Relaxed structures: amorphous SiO2/HfO2 with an oxide layer of 50% Li and 50% Tc

Each slab has the added oxide between SiO2 below and HfO2 above. Learned potentials melted, quenched and relaxed it. DFT then relaxed only its middle, for up to 12 steps.

A slab (Hf24Li4O112Si24Tc4), relaxed in r2SCAN:
168
Lattice="10.5 0 0 0 10.5 0 0 0 30" pbc="T T F"
O 3.78 10.468 5.24
O 1.109 0.936 5.318
O 9.047 0.356 5.529
O 6.567 9.819 5.498
O 8.426 7.992 5.657
Si 2.573 0.771 5.999
Si 8.095 9.594 6.03
Si 10.237 1.318 6.153
O 10.096 2.97 6.163
O 6.473 6.124 6.155
Si 5.128 10.182 6.164
O 3.135 2.263 6.338
O 8.878 5.301 6.402
Si 7.968 6.648 6.512
O 5.051 3.951 6.683
O 5.435 1.147 6.846
O 4.681 8.892 7.049
Si 4.541 2.48 7.134
Si 9.962 4.317 7.126
Si 5.628 5.337 7.306
O 0.673 5.413 7.405
O 2.347 10.496 7.435
O 8.275 9.634 7.643
O 10.433 0.871 7.708
O 2.32 7.533 7.824
O 4.578 6.407 7.914
O 7.896 7.128 8.081
Si 3.906 7.888 8.062
Si 0.96 6.769 8.299
O 10.276 7.886 8.287
Si 1.273 0.52 8.539
O 6.603 4.826 8.505
O 9.624 3.639 8.572
Si 8.754 8.41 8.595
O 4.354 2.448 8.74
O 1.794 1.875 9.172
O 4.161 8.506 9.54
O 0.482 6.008 9.703
O 1.054 9.961 9.742
Si 3.165 2.429 9.792
Si 9.951 4.718 9.931
O 6.214 0.336 9.984
O 7.258 2.888 10.022
Si 6.912 4.538 10.054
O 8.442 8.698 10.122
O 2.701 3.916 10.152
O 8.414 5.119 10.407
Tc 7.143 1.355 10.909
O 5.587 4.717 10.946
O 8.803 0.619 11.088
O 3.656 1.57 11.067
O 0.262 4.143 11.232
Si 4.054 8.359 11.17
Si 1.265 9.587 11.33
O 2.456 8.507 11.463
Si 8.822 9.46 11.487
Si 1.887 4.136 11.555
O 4.659 6.939 11.563
O 10.321 9.063 11.882
Si 4.513 5.424 12.048
O 4.975 9.382 12.036
O 2.854 5.306 12.11
O 1.615 0.369 12.208
O 6.386 1.675 12.343
Si 2.774 1.462 12.463
O 1.993 2.876 12.547
O 7.586 9.397 12.471
Si 6.118 9.189 13.22
O 7.525 4.016 13.342
Li 8.853 5.272 13.409
O 4.989 4.873 13.457
O 3.666 1.156 13.714
O 6.11 7.717 13.836
O 8.596 6.867 14.184
Si 6.299 4.301 14.297
O 6.047 10.365 14.313
O 3.515 8.357 14.627
O 2.402 4.249 14.815
Si 7.216 7.068 14.904
O 5.758 2.993 15.15
Hf 4.923 1.221 15.247
O 6.597 5.551 15.363
O 0.909 9.242 15.68
O 3.016 1.84 16.178
Tc 3.184 7.969 16.235
O 7.096 8.018 16.221
Tc 2.288 3.434 16.265
O 1.889 6.895 16.369
O 9.006 10.136 16.431
O 0.659 3.344 16.721
O 9.755 7.384 16.786
Tc 10.256 8.978 16.879
O 5.268 0.187 16.957
O 4.511 7.107 17.003
O 3.053 9.374 17.249
Li 6.811 5.488 17.265
O 3.268 4.263 17.441
Hf 7.122 9.711 17.357
O 0.583 9.191 18.434
O 7.393 0.961 18.474
O 8.155 5.133 18.532
O 8.398 8.905 18.718
O 0.301 5.212 18.794
O 5.619 5.344 18.804
O 5.808 8.867 18.808
Hf 4.318 0.001 18.937
O 10.335 1.881 18.9
Li 9.21 6.791 18.865
O 4.872 1.981 18.961
Hf 9.516 3.716 19.014
Hf 4.566 7.139 19.162
Li 9.194 0.24 19.35
Hf 4.245 3.825 19.336
O 2.493 0.474 19.63
O 3.206 5.795 19.693
O 3.328 8.601 19.785
O 2.507 3.378 20.17
Hf 6.806 1.605 20.276
Hf 1.189 1.798 20.339
O 7.976 3.359 20.332
Hf 7.048 5.269 20.328
Hf 1.462 8.994 20.345
Hf 1.419 5.289 20.37
Hf 7.237 8.741 20.44
O 8.155 6.944 20.557
O 5.338 0.102 20.74
O 0.658 7.187 20.739
O 7.969 0.078 20.842
O 0.088 3.66 20.847
O 5.622 7.092 20.834
O 0.263 0.03 20.898
O 5.483 3.715 20.884
O 1.42 1.843 22.5
O 6.673 1.843 22.506
O 1.423 5.339 22.498
O 6.672 5.345 22.507
O 1.422 8.84 22.5
O 6.675 8.84 22.505
O 4.147 1.846 22.702
O 9.393 1.844 22.694
O 4.146 5.347 22.701
O 9.395 5.347 22.693
O 4.145 8.848 22.702
O 9.397 8.844 22.694
Hf 0.01 0.096 22.982
Hf 5.261 0.096 22.993
Hf 0.01 3.595 22.98
Hf 5.261 3.597 22.991
Hf 0.011 7.095 22.981
Hf 5.259 7.098 22.992
Hf 2.674 1.845 24.086
Hf 7.927 1.843 24.088
Hf 2.673 5.343 24.087
Hf 7.929 5.345 24.088
Hf 2.672 8.844 24.088
Hf 7.929 8.842 24.088
O 1.381 0.094 24.455
O 3.821 0.096 24.517
O 6.635 0.094 24.463
O 9.076 0.094 24.509
O 1.38 3.595 24.454
O 3.822 3.595 24.514
O 6.634 3.597 24.463
O 9.074 3.595 24.506
O 1.38 7.095 24.455
O 3.819 7.095 24.515
O 6.633 7.1 24.462
O 9.077 7.093 24.511

A slab (Hf24Li4O112Si24Tc4), relaxed in r2SCAN:
168
Lattice="10.5 0 0 0 10.5 0 0 0 30" pbc="T T F"
O 0.8 4.905 5.323
O 2.121 7.28 5.307
O 3.674 9.359 5.612
O 4.831 1.484 5.716
O 0.813 2.128 5.668
O 10.127 7.461 5.678
O 3.021 3.514 5.783
Si 0.868 6.426 5.89
O 6.137 9.443 5.947
Si 1.425 3.586 6.071
O 0.05 10.174 6.081
Si 4.831 10.38 6.19
Si 3.241 7.932 6.278
Si 4.372 2.923 6.472
O 5.405 4.219 6.456
O 4.287 6.705 6.463
Si 9.913 8.779 6.631
O 6.742 6.724 6.699
Si 0.687 0.964 6.818
Si 6.857 8.357 6.943
O 8.355 8.876 6.861
Si 5.452 5.758 7.07
O 1.055 6.288 7.509
O 2.126 0.716 7.561
O 1.073 3.748 7.646
O 2.691 8.242 7.796
O 4.603 10.493 7.783
O 10.264 1.556 8.042
O 4.023 2.496 8.015
O 0.096 8.623 8.094
Si 3.498 0.993 8.413
Si 1.317 7.613 8.399
O 6.269 8.581 8.429
O 5.309 5.519 8.676
Si 0.381 2.865 8.801
Li 4.226 9.02 8.968
O 9.855 3.708 9.724
O 1.65 2.491 9.818
O 3.552 0.395 9.909
O 1.369 7.344 9.952
Si 6.505 8.249 10.028
Si 5.881 5.521 10.199
O 7.026 6.724 10.239
O 6.54 4.053 10.349
O 9.725 0.299 10.4
O 4.941 8.275 10.511
O 7.364 9.433 10.607
Si 8.388 0.105 11.174
O 7.472 1.497 11.166
O 4.691 5.949 11.216
Si 9.931 4.087 11.331
Li 0.506 9.96 11.286
Si 3.3 0.025 11.514
Si 1.785 2.371 11.454
Si 7.1 3.034 11.509
O 0.024 5.596 11.463
Si 0.998 6.89 11.495
Si 3.937 7.432 11.657
O 3.048 8.966 11.7
O 1.853 0.759 11.802
O 8.473 3.821 11.981
O 3.169 2.946 12.092
O 0.484 3.081 12.059
O 2.488 6.656 12.085
O 0.166 8.139 12.159
O 4.428 0.721 12.432
O 5.817 3.013 12.502
O 8.768 9.938 12.657
Si 4.441 2.298 12.94
O 4.783 7.731 13.108
Si 9.488 8.619 13.262
O 8.54 7.39 13.618
O 7.462 1.574 14.019
O 4.335 2.402 14.531
O 7.427 4.357 14.529
O 0.655 4.869 14.484
O 10.357 9.119 14.573
Tc 4.71 7.67 14.885
Tc 7.771 2.75 15.172
O 10.025 5.346 15.285
Hf 8.207 6.226 15.288
O 3.361 6.765 15.323
O 6.139 6.891 15.449
Li 1.46 6.356 15.529
O 4.598 9.205 15.54
O 9.46 2.616 15.607
O 2.197 2.64 15.985
Si 3.82 2.634 16.091
O 8.807 7.971 16.234
Hf 0.627 3.736 16.297
O 6.824 2.395 16.499
Tc 10.29 8.994 16.466
O 4.408 4.055 16.642
O 1.119 7.994 16.708
O 0.254 0.116 16.767
O 8.164 10.49 16.919
O 4.267 1.36 17.033
O 1.483 5.332 17.028
O 7.949 5.388 17.026
O 10.394 3.548 18.281
Hf 4.642 0.037 18.446
O 9.696 8.971 18.43
O 6.248 9.133 18.409
Hf 4.509 4.885 18.472
O 6.307 3.83 18.63
O 2.95 9.534 18.604
Tc 7.975 10.288 18.556
O 2.787 3.787 18.702
O 9.811 6.063 18.909
O 6.584 0.973 19.035
Hf 1.25 5.308 18.983
Hf 7.856 5.293 18.964
O 5.988 6.327 18.99
O 3.213 6.421 19.004
Li 0.907 10.357 19.008
O 9.073 1.015 19.446
O 1.208 1.463 19.893
O 4.382 1.379 19.963
Hf 10.045 2.595 20.004
Hf 6.214 2.624 20.13
Hf 9.848 7.754 20.108
Hf 6.398 7.981 20.09
Hf 2.716 8.153 20.059
Hf 2.775 2.553 20.201
O 1.145 6.816 20.338
O 8.023 6.755 20.418
O 8.123 3.717 20.451
O 4.607 3.948 20.546
O 8.02 9.276 20.473
O 1.085 3.986 20.639
O 4.613 8.942 20.583
O 1.015 9.227 20.593
O 2.833 2.781 22.22
O 6.331 2.783 22.222
O 9.832 2.778 22.224
O 2.833 8.029 22.236
O 6.331 8.031 22.236
O 9.832 8.027 22.235
O 2.833 0.055 22.424
O 6.336 0.056 22.426
O 9.833 0.05 22.429
O 2.832 5.307 22.421
O 6.338 5.307 22.426
O 9.835 5.305 22.422
Hf 1.083 4.193 22.706
Hf 4.584 4.195 22.706
Hf 8.085 4.193 22.71
Hf 1.085 9.441 22.72
Hf 4.583 9.443 22.72
Hf 8.082 9.441 22.722
Hf 2.834 1.532 23.806
Hf 6.334 1.531 23.807
Hf 9.834 1.527 23.808
Hf 2.834 6.774 23.816
Hf 6.335 6.776 23.817
Hf 9.835 6.773 23.816
O 1.084 0.383 24.238
O 4.584 0.384 24.236
O 8.084 0.382 24.241
O 1.086 2.822 24.177
O 4.58 2.823 24.177
O 8.079 2.82 24.179
O 1.083 5.627 24.237
O 4.583 5.628 24.235
O 8.089 5.627 24.24
O 1.084 8.069 24.192
O 4.582 8.069 24.192
O 8.079 8.067 24.193

A slab (Hf24Li4O112Si24Tc4), relaxed in r2SCAN:
168
Lattice="10.5 0 0 0 10.5 0 0 0 30" pbc="T T F"
O 8.537 1.519 5.333
O 7.318 6.586 5.435
O 7.627 9.33 5.37
O 8.149 4.062 5.608
O 9.685 7.836 5.566
O 0.241 3.421 5.676
O 1.026 5.926 5.84
Si 9.214 2.897 5.993
O 5.529 4.662 5.98
Si 8.112 7.9 6
Si 7.677 0.293 6.064
O 2.837 4.144 6.228
Si 7.079 5.138 6.17
Si 0.442 7.311 6.418
O 6.146 0.677 6.498
Si 1.261 4.443 6.477
O 1.574 8.473 6.684
Si 4.309 4.074 6.906
O 4.557 2.524 7.218
O 8.451 0.153 7.482
O 9.367 2.627 7.59
O 7.882 7.853 7.621
Si 5.653 1.527 7.817
O 7.405 5.312 7.762
O 10.353 6.924 7.869
O 3.285 7.091 7.982
O 0.984 4.418 8.097
Si 2.449 8.462 8.068
O 4.376 4.827 8.341
Si 8.473 1.536 8.35
O 7.002 2.208 8.42
O 3.362 9.729 8.416
Si 7.291 6.694 8.61
O 5.745 7.101 8.758
Si 0.345 5.708 8.911
Si 4.351 6.326 8.916
O 5.036 0.859 9.129
Li 1.016 2.597 9.322
O 1.339 8.654 9.278
Si 3.503 0.427 9.518
O 2.366 1.503 9.519
O 9.02 1.022 9.756
O 9.748 4.928 9.782
O 1.378 6.295 10.018
O 7.983 6.832 10.017
O 4.101 6.333 10.551
Si 1.084 7.8 10.614
O 3.694 10.205 10.989
Si 8.627 0.318 11.141
O 10.414 2.793 11.122
O 8.067 9.302 11.107
Si 8.492 7.742 11.239
O 10.09 7.771 11.197
Si 9.775 4.306 11.283
O 7.281 1.154 11.667
O 8.209 4.387 11.694
O 1.952 8.426 11.814
O 9.864 0.527 12.11
Si 4.26 6.008 12.164
Si 2.676 9.849 12.172
Si 0.521 1.779 12.329
O 0.257 5.076 12.316
O 5.747 5.287 12.352
O 1.728 0.643 12.46
O 7.872 6.958 12.511
O 2.951 5.14 12.599
Si 7.35 5.393 12.673
O 1.648 2.942 12.908
O 4.799 1.624 13.023
Tc 6.377 1.046 13.225
Si 1.548 4.558 13.235
O 4.306 7.26 13.196
Li 3.026 1.916 13.562
O 3.419 9.639 13.588
O 10.024 2.252 13.754
O 6.413 10.019 13.845
O 7.81 4.882 14.124
O 7.174 2.03 14.304
Si 3.567 8.181 14.357
O 3.657 3.647 14.837
O 1.2 4.829 14.765
O 2.231 7.672 15.004
Li 0.828 6.599 15.196
Tc 9.974 1.863 15.459
O 9.613 0.244 15.578
O 4.66 8.502 15.579
O 6.797 6.476 15.971
O 1 2.11 16.148
O 6.063 3.701 16.115
Hf 7.843 4.822 16.058
O 8.852 2.85 16.299
Tc 4.34 3.776 16.356
O 9.678 8.407 16.406
Li 1.053 4.249 16.619
O 9.485 5.718 16.742
O 4.315 5.558 16.836
Hf 6.049 7.971 16.758
O 4.123 2.096 16.982
O 7.418 9.556 17.122
O 2.837 3.955 17.699
Tc 8.937 8.88 17.806
O 7.643 4.506 18.295
O 7.762 7.454 18.344
O 9.814 10.263 18.496
O 0.073 4.161 18.57
O 5.11 7.601 18.55
Hf 9.242 5.647 18.734
O 4.589 0.322 18.849
O 5.125 3.848 18.779
O 10.13 7.612 18.78
Hf 3.806 5.518 18.889
Hf 3.655 2.36 19.012
Hf 3.716 9.04 19.214
O 2.609 7.132 19.343
O 1.792 1.8 19.541
O 1.934 9.518 19.91
O 7.261 2.139 20.054
Hf 6.637 4.056 20.053
O 2.804 4.224 20.093
O 7.249 9.36 20.081
Hf 0.436 0.424 20.233
Hf 0.91 3.707 20.244
Hf 6.176 0.552 20.282
Hf 6.538 7.461 20.251
Hf 0.884 7.62 20.322
O 7.758 5.838 20.434
O 5.121 5.792 20.542
O 0.035 5.712 20.641
O 4.699 2.06 20.763
O 10.113 2.165 20.805
O 4.789 9.02 20.79
O 10.139 9.157 20.87
O 0.863 0.434 22.406
O 6.108 0.443 22.383
O 0.863 3.928 22.405
O 6.11 3.932 22.384
O 0.862 7.432 22.407
O 6.109 7.436 22.387
O 3.579 0.436 22.586
O 8.835 0.432 22.59
O 3.581 3.935 22.588
O 8.836 3.929 22.592
O 3.579 7.436 22.584
O 8.836 7.433 22.595
Hf 4.698 2.186 22.867
Hf 9.953 2.181 22.887
Hf 4.697 5.686 22.868
Hf 9.95 5.681 22.889
Hf 4.696 9.187 22.865
Hf 9.952 9.184 22.889
Hf 2.118 0.433 23.988
Hf 7.359 0.434 23.971
Hf 2.118 3.932 23.987
Hf 7.358 3.93 23.973
Hf 2.118 7.433 23.987
Hf 7.359 7.434 23.974
O 6.066 2.19 24.343
O 6.065 5.688 24.341
O 6.066 9.193 24.337
O 0.822 2.185 24.364
O 3.267 2.182 24.404
O 8.508 2.18 24.406
O 0.821 5.683 24.364
O 3.265 5.685 24.402
O 8.505 5.68 24.405
O 0.822 9.185 24.364
O 3.266 9.183 24.403
O 8.506 9.184 24.407

A slab (Hf24Li4O112Si24Tc4), relaxed in r2SCAN:
168
Lattice="10.5 0 0 0 10.5 0 0 0 30" pbc="T T F"
O 0.289 7.352 5.361
O 8.168 8.371 5.36
O 7.539 0.433 5.519
O 5.524 9.154 5.491
O 8.546 5.795 5.569
O 2.95 8.216 5.566
O 7.878 3.098 5.895
Si 9.219 7.242 5.894
Si 7.068 9.426 5.961
O 3.415 0.221 6.221
Si 4.06 9.236 6.22
O 9.895 1.526 6.288
O 10.325 4.081 6.266
Si 1.636 7.568 6.287
Si 8.265 1.59 6.396
O 1.94 2.366 6.415
Si 8.732 4.411 6.388
Si 0.412 2.685 6.831
O 2.099 6.208 7.06
Si 2.875 1.327 7.265
O 9.375 7.399 7.511
O 1.203 8.597 7.477
O 7.112 9.356 7.593
O 4.313 8.902 7.772
O 4.19 2.051 7.911
O 8.316 4.594 7.931
O 7.849 1.303 7.975
O 9.588 9.929 8.225
Si 10.303 8.498 8.275
O 1.874 0.763 8.455
O 0.317 2.795 8.46
O 5.764 4.244 8.46
O 3.12 4.274 8.485
Si 2.657 5.803 8.535
Si 8.041 10.284 8.561
Si 4.426 3.384 8.814
O 3.954 6.67 8.991
Si 7.212 4.548 9.073
Si 3.962 8.305 9.249
Si 0.998 1.738 9.452
O 1.44 5.888 9.588
O 7.395 5.948 9.902
O 0.03 8.116 9.87
O 2.646 8.777 9.958
O 7.5 3.342 10.118
O 7.743 9.996 10.108
O 5.224 8.708 10.233
O 10.362 0.93 10.331
O 4.544 2.977 10.358
O 1.855 2.485 10.582
Si 0.703 6.815 10.651
Li 1.299 9.605 10.715
O 9.884 5.939 11.129
Si 8.269 6.19 11.244
O 4.631 0.543 11.456
Si 7.876 9.36 11.605
Si 4.662 2.133 11.726
Si 7.484 3.32 11.723
O 8.149 7.746 11.685
Si 5.004 9.466 11.65
Si 9.816 1.178 11.861
O 1.632 7.081 11.975
O 8.794 2.429 12.124
Si 1.801 2.724 12.206
O 7.835 4.876 12.201
O 6.12 2.67 12.32
O 9.062 10.292 12.279
O 6.476 9.546 12.376
O 3.99 8.601 12.572
O 1.541 9.615 12.603
O 0.647 1.587 12.722
O 3.362 2.462 12.662
O 1.257 4.129 12.653
Li 9.981 4.605 12.68
Si 2.401 8.329 12.851
Li 1.797 5.702 13.438
Li 0.652 10.406 13.949
O 5.709 5.925 14.042
O 9.637 6.023 13.967
O 2.365 7.658 14.376
O 10.009 8.77 14.424
O 5.319 3.397 15.014
O 9.812 1.019 15.133
Tc 9.602 7.287 15.143
O 1.841 4.768 15.254
O 2.081 2.031 15.434
Tc 5.585 5.001 15.437
O 8.072 7.471 15.815
O 7.842 2.773 15.915
Tc 1.582 3.417 16.236
O 0.307 6.86 16.339
Tc 8.761 1.455 16.375
O 7.037 5.142 16.411
O 4.211 5.548 16.4
Hf 2.253 7.91 16.387
O 7.671 0.153 16.604
O 10.41 3.242 16.603
O 0.983 9.369 16.816
O 3.599 9.188 16.944
O 2.523 3.629 17.733
O 9.423 1.365 18.127
O 2.537 6.658 18.095
O 5.689 1.06 18.412
O 5.608 3.861 18.372
O 8.916 6.333 18.388
O 2.225 0.823 18.479
O 5.622 6.378 18.472
O 5.798 9.053 18.473
O 9.115 9.236 18.508
Hf 0.437 10.204 18.485
Hf 3.99 5.082 18.565
Hf 7.313 5.214 18.584
Hf 4.076 10.216 18.55
Hf 7.369 10.154 18.866
O 7.753 3.504 19.602
O 0.725 8.717 19.724
Hf 5.651 2.423 19.839
O 0.541 3.414 19.81
Hf 2.192 2.27 19.936
Hf 9.249 7.555 19.851
O 3.735 8.731 19.902
Hf 9.393 2.439 20.032
O 3.774 3.522 19.969
Hf 2.13 7.332 19.972
Hf 5.639 7.678 19.976
O 7.444 8.707 20.286
O 0.351 0.902 20.374
O 4.006 1.019 20.389
O 7.484 1.038 20.36
O 3.898 6.159 20.378
O 7.325 6.188 20.41
O 0.414 6.318 20.446
O 2.175 7.382 22.049
O 2.182 2.133 22.054
O 5.679 2.13 22.053
O 9.182 2.128 22.053
O 5.681 7.379 22.05
O 9.184 7.379 22.05
O 2.18 4.855 22.244
O 5.682 4.853 22.244
O 9.181 4.85 22.24
O 2.182 10.107 22.245
O 5.681 10.103 22.242
O 9.181 10.103 22.241
Hf 0.432 0.723 22.536
Hf 3.932 0.724 22.537
Hf 7.432 0.721 22.535
Hf 0.43 5.973 22.532
Hf 3.931 5.971 22.532
Hf 7.433 5.97 22.533
Hf 2.18 3.388 23.637
Hf 5.681 3.386 23.636
Hf 9.181 3.386 23.635
Hf 2.179 8.636 23.633
Hf 5.68 8.636 23.632
Hf 9.181 8.635 23.633
O 0.431 2.095 24.008
O 3.932 2.096 24.009
O 7.431 2.094 24.004
O 0.43 7.344 24.006
O 3.927 7.346 24
O 7.433 7.344 24.003
O 0.429 4.537 24.062
O 3.93 4.538 24.062
O 7.432 4.537 24.063
O 0.43 9.787 24.062
O 3.931 9.786 24.062
O 7.43 9.785 24.061

A slab (Hf24Li4O112Si24Tc4), relaxed in r2SCAN:
168
Lattice="10.5 0 0 0 10.5 0 0 0 30" pbc="T T F"
O 8.62 4.161 5.198
O 5.714 4.137 5.39
O 0.747 5.16 5.355
O 2.702 7.331 5.483
O 5.277 7.773 5.669
O 3.892 2.138 5.817
O 7.341 6.293 5.807
Si 7.195 4.681 5.868
Si 10.064 4.243 6.017
O 3.81 9.864 5.995
O 3.202 4.806 6.106
Si 2.022 5.938 6.072
Si 4.367 3.67 6.24
Si 3.845 8.242 6.237
O 0.061 2.708 6.366
Si 6.628 7.547 6.523
O 7.486 8.92 6.455
O 9.301 0.423 6.636
Si 3.911 0.792 6.775
Si 8.727 9.537 7.287
O 7.202 4.192 7.406
O 9.757 8.275 7.369
Si 9.943 1.676 7.49
O 9.688 4.899 7.468
O 1.394 6.51 7.455
O 2.667 0.768 7.786
O 5.21 1.019 7.771
O 4.679 3.568 7.83
O 3.847 7.892 7.841
O 6.277 7.185 8.09
Si 0.535 7.675 8.175
Si 8.517 4.153 8.325
O 8.979 2.593 8.442
O 1.433 8.998 8.419
O 0.371 0.977 8.622
O 8.257 10.079 8.737
Si 1.675 0.043 8.823
Si 5.148 2.332 8.758
Si 4.896 7.31 8.948
O 6.552 2.571 9.54
O 8.279 4.993 9.631
O 4.231 5.978 9.626
O 10.499 7.114 9.598
O 4.041 2.238 9.927
O 5.097 8.351 10.171
O 2.29 0.095 10.287
Si 8.415 9.982 10.375
O 9.984 10.058 10.845
O 1.825 5.814 10.919
Si 3.436 5.725 11.041
O 7.948 8.567 11.044
O 7.682 0.772 11.086
Si 7.018 2.263 11.075
Si 0.411 6.575 11.063
Si 8.344 4.972 11.227
Si 4.153 2.692 11.481
O 8.05 3.411 11.626
O 3.81 4.264 11.622
O 9.827 5.502 11.64
O 7.227 6.05 11.691
Si 2.721 0.205 11.83
Si 4.687 8.306 11.755
O 5.669 2.364 11.97
O 3.835 6.951 12.023
O 0.453 7.867 12.082
O 3.906 9.656 12.093
Si 0.097 9.469 12.232
O 3.123 1.715 12.257
Si 7.424 7.577 12.258
O 6 8.212 12.679
O 1.427 10.266 12.676
O 8.352 7.395 13.542
O 9.596 9.709 13.479
Li 8.946 1.01 13.749
O 7.224 1.568 14.256
O 4.819 0.164 14.47
O 4.502 4.772 14.734
Hf 9.645 8.116 14.83
O 10.402 1.43 14.969
O 7.242 4.572 15.047
O 0.534 6.596 15.135
Tc 6.133 0.763 15.323
O 0.641 3.85 15.338
Tc 5.819 5.204 15.7
O 5.951 6.955 15.837
O 0.627 9.437 15.822
O 7.033 9.956 16.021
Tc 0.555 0.61 16.302
Tc 0.648 5.238 16.255
O 8.693 8.019 16.414
O 5.541 1.83 16.527
O 2.076 1.234 16.704
O 2.097 5.269 17.175
O 5.589 4.639 17.309
O 9.791 5.262 17.302
Hf 6.857 8.107 17.393
O 9.941 0.817 17.605
Li 4.02 2.025 17.796
O 5.36 9.167 17.977
O 6.929 6.622 18.707
O 7.757 9.021 19.05
O 3.993 3.53 19.114
O 0.602 3.697 19.148
O 4.148 0.812 19.242
O 7.501 1.084 19.169
O 0.458 9.36 19.177
O 7.686 4.057 19.328
Hf 2.445 4.926 19.416
O 3.93 6.171 19.547
Hf 9.25 10.322 19.494
Hf 5.879 10.373 19.521
Hf 9.488 5.015 19.565
Hf 5.703 5.15 19.569
O 0.963 6.28 19.679
Li 2.473 10.221 19.86
O 9.169 6.66 20.575
O 9.495 1.415 20.677
Hf 4.076 2.26 20.734
Hf 7.534 2.506 20.688
Hf 7.422 7.678 20.74
Hf 0.584 8.014 20.678
O 2.2 1.359 20.778
Hf 0.67 2.531 20.825
Li 4.239 7.544 21.03
O 5.87 1.323 21.065
O 5.783 3.763 21.105
O 6.061 6.348 21.098
O 5.923 9.101 21.079
O 9.421 3.903 21.218
O 2.333 3.965 21.188
O 2.28 8.847 21.174
O 9.286 9.168 21.19
O 0.582 2.671 22.849
O 4.08 2.676 22.847
O 7.589 2.671 22.849
O 0.585 7.92 22.857
O 4.084 7.925 22.855
O 7.593 7.92 22.858
O 0.583 5.199 23.05
O 4.085 5.203 23.042
O 7.585 5.199 23.047
O 4.082 10.45 23.046
O 0.581 10.448 23.052
O 7.585 10.447 23.051
Hf 2.334 4.088 23.331
Hf 5.834 4.089 23.33
Hf 9.335 4.086 23.335
Hf 2.331 9.337 23.339
Hf 5.832 9.337 23.339
Hf 9.334 9.335 23.343
Hf 0.582 1.426 24.437
Hf 4.081 1.426 24.431
Hf 7.583 1.423 24.435
Hf 0.585 6.671 24.441
Hf 4.086 6.673 24.437
Hf 7.587 6.67 24.44
O 2.331 2.721 24.805
O 5.831 2.72 24.801
O 9.332 2.719 24.811
O 2.333 7.969 24.813
O 5.836 7.968 24.811
O 9.337 7.967 24.82
O 2.333 0.28 24.861
O 5.83 0.28 24.859
O 9.331 0.278 24.865
O 2.338 5.526 24.858
O 5.835 5.526 24.858
O 9.334 5.524 24.863
